Relaxed surfaces of InGaTi6 (Cmmm)

Miller indices refer to the conventional cell with roughly a = 5.8 Å, b = 8.3 Å, c = 5.8 Å. A slab's termination, or an adsorbate's site, needn't be the most stable one. Unless it was free, the lattice is the bulk crystal's, which may come from another functional.

A (010) slab (6 Ga, 6 In and 36 Ti atoms), relaxed in r2SCAN with the first 16 atoms held:
48
Lattice="5.6623 0 0 0 11.3068 0 0 0 25.5035" pbc="T T F"
Ti 1.416 1.449 11.671
Ti 4.247 1.449 11.671
Ti 1.416 4.205 11.671
Ti 4.247 4.205 11.671
Ti 1.416 7.102 11.671
Ti 4.247 7.102 11.671
Ti 1.416 9.858 11.671
Ti 4.247 9.858 11.671
Ti 0 0 13.832
In 2.831 0 13.832
Ga 0 2.827 13.832
Ti 2.831 2.827 13.832
Ti 0 5.653 13.832
In 2.831 5.653 13.832
Ga 0 8.48 13.832
Ti 2.831 8.48 13.832
Ti 1.458 1.446 7.461
Ti 4.204 1.446 7.461
Ti 1.458 4.208 7.461
Ti 4.204 4.208 7.461
Ti 1.458 7.099 7.461
Ti 4.204 7.099 7.461
Ti 1.458 9.861 7.461
Ti 4.204 9.861 7.461
In 0 0 9.535
Ti 2.831 0 9.522
Ti 0 2.827 9.497
Ga 2.831 2.827 9.543
In 0 5.653 9.535
Ti 2.831 5.653 9.522
Ti 0 8.48 9.497
Ga 2.831 8.48 9.543
Ti 1.392 1.435 16.021
Ti 4.27 1.435 16.021
Ti 1.392 4.219 16.021
Ti 4.27 4.219 16.021
Ti 1.392 7.088 16.021
Ti 4.27 7.088 16.021
Ti 1.392 9.872 16.021
Ti 4.27 9.872 16.021
Ga 2.831 2.827 17.912
Ga 2.831 8.48 17.912
Ti 2.831 0 18.089
Ti 0 2.827 18.072
Ti 2.831 5.653 18.089
Ti 0 8.48 18.072
In 0 0 18.257
In 0 5.653 18.257
